Relaxed surfaces of TaGe (P213)

Miller indices refer to the conventional cell with roughly a = 5.1 Å. A slab's termination, or an adsorbate's site, needn't be the most stable one. Unless it was free, the lattice is the bulk crystal's, which may come from another functional.

A (110) slab (8 Ge and 8 Ta atoms), relaxed in RPBE with the first 6 atoms held:
16
Lattice="5.1681 0 0 0 7.3088 0 0 0 21.7987" pbc="T T F"
Ta 2.012 1.018 9.986
Ge 0.501 6.19 9.986
Ge 4.667 1.827 10.694
Ge 2.083 3.654 11.104
Ta 4.596 4.463 11.813
Ge 3.085 6.6 11.813
Ge 2.013 0.65 7.267
Ge 3.096 3.084 8.098
Ta 4.53 0.752 8.277
Ta 0.474 3.635 9.006
Ta 3.139 5.578 9.201
Ta 0.555 7.212 12.598
Ta 3.058 1.846 12.792
Ta 1.946 4.73 13.522
Ge 0.512 2.398 13.7
Ge 4.597 4.832 14.532

A (110) slab with O added as an adsorbate (8 Ge, 1 O and 8 Ta atoms), relaxed in RPBE with the first 8 atoms held:
17
Lattice="5.1681 0 0 0 7.3088 0 0 0 21.7987" pbc="T T F"
Ge 2.013 0.65 6.017
Ge 3.096 3.084 6.848
Ta 4.53 0.752 7.027
Ta 0.474 3.635 7.756
Ta 3.139 5.578 7.951
Ta 2.012 1.018 8.736
Ge 0.501 6.19 8.736
Ge 4.667 1.827 9.444
Ge 2.048 3.651 9.826
Ta 4.58 4.434 10.498
Ge 3.053 6.587 10.661
Ta 0.503 7.17 11.418
Ta 3.096 1.858 11.499
Ta 1.713 4.737 12.332
Ge 0.509 2.336 12.36
O 1.094 6.401 13.121
Ge 4.079 3.985 13.297

A (110) slab (8 Ge and 8 Ta atoms), relaxed in RPBE with the first 8 atoms held:
16
Lattice="5.1681 0 0 0 7.3088 0 0 0 21.7987" pbc="T T F"
Ge 2.013 0.65 6.017
Ge 3.096 3.084 6.848
Ta 4.53 0.752 7.027
Ta 0.474 3.635 7.756
Ta 3.139 5.578 7.951
Ta 2.012 1.018 8.736
Ge 0.501 6.19 8.736
Ge 4.667 1.827 9.444
Ge 2.091 3.681 9.772
Ta 4.629 4.445 10.438
Ge 3.071 6.626 10.818
Ta 0.534 7.188 11.316
Ta 3.019 1.926 11.532
Ta 1.838 4.647 12.236
Ge 0.464 2.329 12.44
Ge 4.462 4.661 13.201
